Relaxed surfaces of AgTi2O5 (Cmcm)

Miller indices refer to the conventional cell with roughly a = 3.8 Å, b = 10.1 Å, c = 10.3 Å. A slab's termination, or an adsorbate's site, needn't be the most stable one. Unless it was free, the lattice is the bulk crystal's, which may come from another functional.

A (010) slab (4 Ag, 20 O and 8 Ti atoms), relaxed in r2SCAN:
32
Lattice="3.7023 0 0 0 10.3524 0 0 0 24.0849" pbc="T T F"
O 0 5.66 7.233
O 0 9.868 7.233
Ag 0 7.764 7.263
O 0 2.588 8.038
Ti 0 0.743 8.426
Ti 0 4.433 8.426
O 1.851 0.883 9.118
O 1.851 4.293 9.118
O 0 5.661 10.079
O 0 9.868 10.079
O 1.851 7.764 10.182
Ag 1.851 2.588 10.383
Ti 1.851 5.961 10.573
Ti 1.851 9.567 10.573
O 1.851 1.071 11.657
O 1.851 4.105 11.657
O 1.851 6.247 12.425
O 1.851 9.282 12.425
Ti 1.851 0.785 13.509
Ti 1.851 4.391 13.509
Ag 1.851 7.764 13.699
O 1.851 2.588 13.9
O 0 0.485 14.003
O 0 4.691 14.003
O 1.851 6.06 14.964
O 1.851 9.469 14.964
Ti 0 5.919 15.656
Ti 0 9.61 15.656
O 0 7.764 16.044
O 0 0.484 16.849
Ag 0 2.588 16.819
O 0 4.692 16.849

A (130) slab (20 Ag, 100 O and 40 Ti atoms), relaxed in r2SCAN with the first 48 atoms held:
160
Lattice="10.3524 0 0 0 15.1373 0 0 0 26.8616" pbc="T T F"
O 6.202 3.022 11.843
O 9.327 3.022 11.843
O 6.202 10.591 11.843
O 9.327 10.591 11.843
O 0.603 5.432 11.965
O 4.573 5.432 11.965
O 0.603 13.001 11.965
O 4.573 13.001 11.965
O 5.779 0.001 12.381
O 9.75 0.001 12.381
O 5.779 7.57 12.381
O 9.75 7.57 12.381
O 1.026 2.411 12.503
O 4.15 2.411 12.503
O 1.026 9.98 12.503
O 4.15 9.98 12.503
Ti 5.896 1.762 13.204
Ti 9.632 1.762 13.204
Ti 5.896 9.33 13.204
Ti 9.632 9.33 13.204
O 7.764 1.54 13.444
O 2.588 6.61 13.418
Ag 7.764 6.637 13.389
O 7.764 9.109 13.444
O 2.588 14.178 13.418
Ag 7.764 14.206 13.389
Ag 2.588 1.513 13.473
Ag 2.588 9.082 13.473
Ti 0.72 6.388 13.657
Ti 4.456 6.388 13.657
Ti 0.72 13.957 13.657
Ti 4.456 13.957 13.657
O 6.202 5.739 14.358
O 9.327 5.739 14.358
O 6.202 13.307 14.358
O 9.327 13.307 14.358
O 0.603 0.58 14.481
O 4.573 0.58 14.481
O 0.603 8.148 14.481
O 4.573 8.148 14.481
O 5.779 2.718 14.896
O 9.75 2.718 14.896
O 5.779 10.287 14.896
O 9.75 10.287 14.896
O 1.026 5.128 15.019
O 4.15 5.128 15.019
O 1.026 12.696 15.019
O 4.15 12.696 15.019
Ag 2.588 4.442 7.309
O 0.465 4.454 7.277
O 4.711 4.454 7.277
O 0.465 12.022 7.277
Ag 2.588 12.011 7.309
O 4.711 12.022 7.277
O 5.895 1.824 7.542
O 9.633 1.824 7.542
O 5.895 9.392 7.542
O 9.633 9.392 7.542
O 2.588 1.036 8.141
O 7.764 3.901 8.064
O 2.588 8.604 8.141
O 7.764 11.47 8.064
Ti 5.884 3.663 8.232
Ti 9.645 3.663 8.232
Ti 5.884 11.232 8.232
Ti 9.645 11.232 8.232
Ag 7.764 0.956 8.269
Ag 7.764 8.525 8.269
Ti 0.751 1.046 8.661
Ti 4.425 1.046 8.661
Ti 0.751 8.614 8.661
Ti 4.425 8.614 8.661
O 6.191 0.028 9.103
O 9.337 0.028 9.103
O 6.192 7.597 9.103
O 9.337 7.597 9.103
O 0.581 2.609 9.54
O 4.595 2.609 9.54
O 0.581 10.178 9.54
O 4.595 10.178 9.54
O 5.822 4.765 9.933
O 9.707 4.765 9.933
O 5.822 12.334 9.933
O 9.707 12.334 9.933
O 1.002 7.306 10.007
O 4.174 7.306 10.007
O 1.002 14.875 10.007
O 4.174 14.875 10.007
Ti 5.898 6.543 10.681
Ti 9.631 6.543 10.681
Ti 5.898 14.112 10.681
Ti 9.631 14.112 10.681
Ag 7.764 3.885 10.85
Ag 7.764 11.454 10.85
O 2.588 3.924 10.877
O 7.764 6.45 10.922
O 2.588 11.493 10.877
O 7.764 14.019 10.922
Ag 2.588 6.398 10.966
Ag 2.588 13.967 10.966
Ti 0.756 3.674 11.157
Ti 4.42 3.674 11.157
Ti 0.756 11.243 11.157
Ti 4.42 11.243 11.157
Ti 5.932 4.475 15.705
Ti 9.597 4.475 15.705
Ti 5.932 12.044 15.705
Ti 9.597 12.044 15.705
O 2.588 1.699 15.94
Ag 7.764 1.751 15.896
O 2.588 9.268 15.94
Ag 7.764 9.32 15.896
O 7.764 4.225 15.984
Ag 2.588 4.265 16.012
Ag 2.588 11.833 16.012
O 7.764 11.794 15.984
Ti 0.721 1.606 16.181
Ti 4.455 1.606 16.181
Ti 0.721 9.175 16.181
Ti 4.455 9.175 16.181
O 6.178 0.844 16.855
O 9.35 0.844 16.855
O 0.645 3.384 16.928
O 4.531 3.384 16.928
O 6.178 8.412 16.855
O 9.35 8.412 16.855
O 0.645 10.953 16.928
O 4.531 10.953 16.928
O 5.758 5.541 17.321
O 9.771 5.541 17.321
O 5.758 13.109 17.321
O 9.771 13.109 17.321
O 1.015 0.553 17.758
O 4.161 0.553 17.758
O 1.015 8.122 17.758
O 4.161 8.122 17.758
Ti 5.927 7.104 18.2
Ti 9.601 7.104 18.2
Ti 5.927 14.673 18.2
Ti 9.601 14.673 18.2
Ti 0.708 4.487 18.629
Ti 4.469 4.487 18.629
Ag 2.588 7.193 18.592
Ti 0.708 12.055 18.629
Ti 4.469 12.055 18.629
Ag 2.588 14.762 18.592
O 7.764 7.114 18.721
O 7.764 14.683 18.721
O 2.588 4.249 18.797
O 2.588 11.817 18.797
O 0.719 6.326 19.32
O 4.457 6.326 19.32
O 0.719 13.895 19.32
O 4.457 13.895 19.32
O 5.641 3.696 19.585
Ag 7.764 3.708 19.553
O 9.887 3.696 19.585
O 5.641 11.265 19.585
Ag 7.764 11.276 19.553
O 9.888 11.265 19.585

A (131) slab (20 Ag, 100 O and 40 Ti atoms), relaxed in r2SCAN with the first 56 atoms held:
160
Lattice="10.9945 0 0 -3.7402 14.668 0 0 0 26.7645" pbc="T T F"
O 1.589 2.294 11.501
Ag 7.934 5.469 11.508
O -0.281 9.628 11.501
Ag 6.064 12.803 11.508
O 9.181 0.527 11.561
O 7.311 7.861 11.561
Ti -0.055 1.204 11.77
O 4.306 6.104 11.816
Ti -1.925 8.538 11.77
O 2.436 13.438 11.816
O 6.463 4.167 12.082
O 4.593 11.501 12.082
O 4.531 3.044 12.239
O 2.661 10.378 12.239
O 6.688 1.107 12.504
O 4.818 8.441 12.504
Ti 0.055 6.007 12.55
Ti -1.815 13.341 12.55
Ag 3.06 1.742 12.812
O 9.405 4.918 12.819
O 1.814 6.684 12.759
Ag 1.19 9.076 12.812
O 7.535 12.252 12.819
O -0.057 14.018 12.759
O 1.191 0.302 13.323
Ti 6.175 2.793 13.332
O -0.679 7.636 13.323
Ti 4.305 10.127 13.332
O 10.427 2.06 13.442
Ti 3.572 6.904 13.432
O 8.557 9.394 13.442
Ti 1.702 14.238 13.432
O 0.342 4.779 13.945
O -1.528 12.113 13.945
Ag 8.558 0.621 13.952
O 7.934 3.013 14.006
Ag 6.687 7.955 13.952
O 6.064 10.347 14.006
Ti 9.693 3.69 14.214
Ti 7.823 11.024 14.214
O 4.93 1.256 14.26
O 3.06 8.59 14.26
O 5.216 6.653 14.526
O 3.346 13.987 14.526
O 3.285 5.529 14.683
O 1.415 12.863 14.683
O 5.442 3.593 14.949
O 3.571 10.927 14.949
Ti 0.678 1.158 14.995
Ti -1.192 8.492 14.995
O 2.437 1.835 15.203
O 0.567 9.169 15.203
O 10.029 0.069 15.264
Ag 1.814 4.228 15.257
O 8.159 7.403 15.264
Ag -0.057 11.562 15.257
O 5.577 5.341 7.376
O 3.707 12.675 7.376
O 4.677 1.546 7.621
O 2.806 8.88 7.621
Ag 3.652 4.349 7.762
Ag 1.782 11.683 7.763
O 7.489 3.196 7.876
O 5.619 10.53 7.876
O 0.064 7.061 8.174
O -1.806 14.395 8.174
Ti 3 1.24 8.435
Ti 1.13 8.575 8.435
O 2.023 2.815 8.478
Ti 6.73 4.888 8.524
O 0.153 10.149 8.478
Ti 4.86 12.222 8.524
Ti 6.142 1.933 8.657
O -0.346 4.197 8.738
O 8.434 5.777 8.7
Ti 4.272 9.267 8.657
O -2.216 11.531 8.738
O 6.564 13.111 8.699
Ag 9.175 2.781 9.032
Ag 7.304 10.115 9.032
Ti -0.858 5.933 9.251
Ti -2.728 13.267 9.251
O 7.88 1.36 9.44
O 6.01 8.694 9.44
O 5.593 3.427 9.544
O 3.723 10.761 9.544
O 5.94 0.327 9.698
O 4.07 7.661 9.698
Ti 1.217 3.5 10.037
Ti -0.653 10.834 10.037
O 3.418 1.01 10.096
O 1.548 8.344 10.096
O -0.335 2.288 10.249
O 6.13 5.81 10.172
Ag 2.371 6.452 10.182
O -2.205 9.622 10.249
O 4.26 13.144 10.172
Ag 0.501 13.786 10.182
O 3.038 4.392 10.272
O 1.167 11.726 10.272
O 0.596 5.22 10.791
O -1.274 12.554 10.791
Ti 7.421 0.168 10.925
Ti 5.551 7.502 10.925
Ti 4.775 4.421 11.031
O -1.268 6.85 10.988
Ti 2.905 11.755 11.031
O -3.138 14.184 10.988
Ti 4.973 5.276 15.734
Ti 3.102 12.61 15.734
Ti 4.197 2.195 15.839
O 0.021 2.846 15.777
Ti 2.327 9.529 15.839
O -1.849 10.18 15.776
O 9.151 4.477 15.973
O 7.281 11.811 15.973
O 0.958 0.075 16.515
O 6.71 5.305 16.492
O -0.912 7.409 16.515
O 4.84 12.639 16.493
Ag 7.377 3.245 16.582
O 3.617 3.887 16.592
Ag 5.507 10.579 16.582
O 1.747 11.221 16.592
O 8.2 1.352 16.669
Ti 8.531 6.197 16.727
O 6.33 8.686 16.669
Ti 6.66 13.531 16.727
O 5.678 2.035 17.067
O 3.808 9.369 17.067
O 4.155 6.27 17.221
O 2.285 13.604 17.221
O 3.738 1.002 17.324
O 1.868 8.336 17.324
Ti -0.389 3.763 17.513
Ti -2.259 11.097 17.513
Ag 0.573 6.915 17.732
Ag -1.297 14.249 17.732
O -0.901 5.5 18.027
O -2.771 12.834 18.027
Ti 5.476 0.43 18.107
O 1.313 3.92 18.065
Ti 3.606 7.764 18.107
O -0.557 11.254 18.065
Ti 3.017 4.808 18.24
Ti 1.147 12.143 18.24
Ti 8.618 1.122 18.33
O 7.725 6.881 18.287
Ti 6.748 8.456 18.33
O 5.854 14.215 18.287
O 9.683 2.636 18.59
O 7.813 9.97 18.59
O 2.259 6.501 18.889
O 0.389 13.835 18.889
Ag 6.096 5.348 19.002
Ag 4.226 12.682 19.002
O 6.941 0.817 19.143
O 5.071 8.151 19.143
O 4.171 4.355 19.389
O 2.301 11.69 19.389
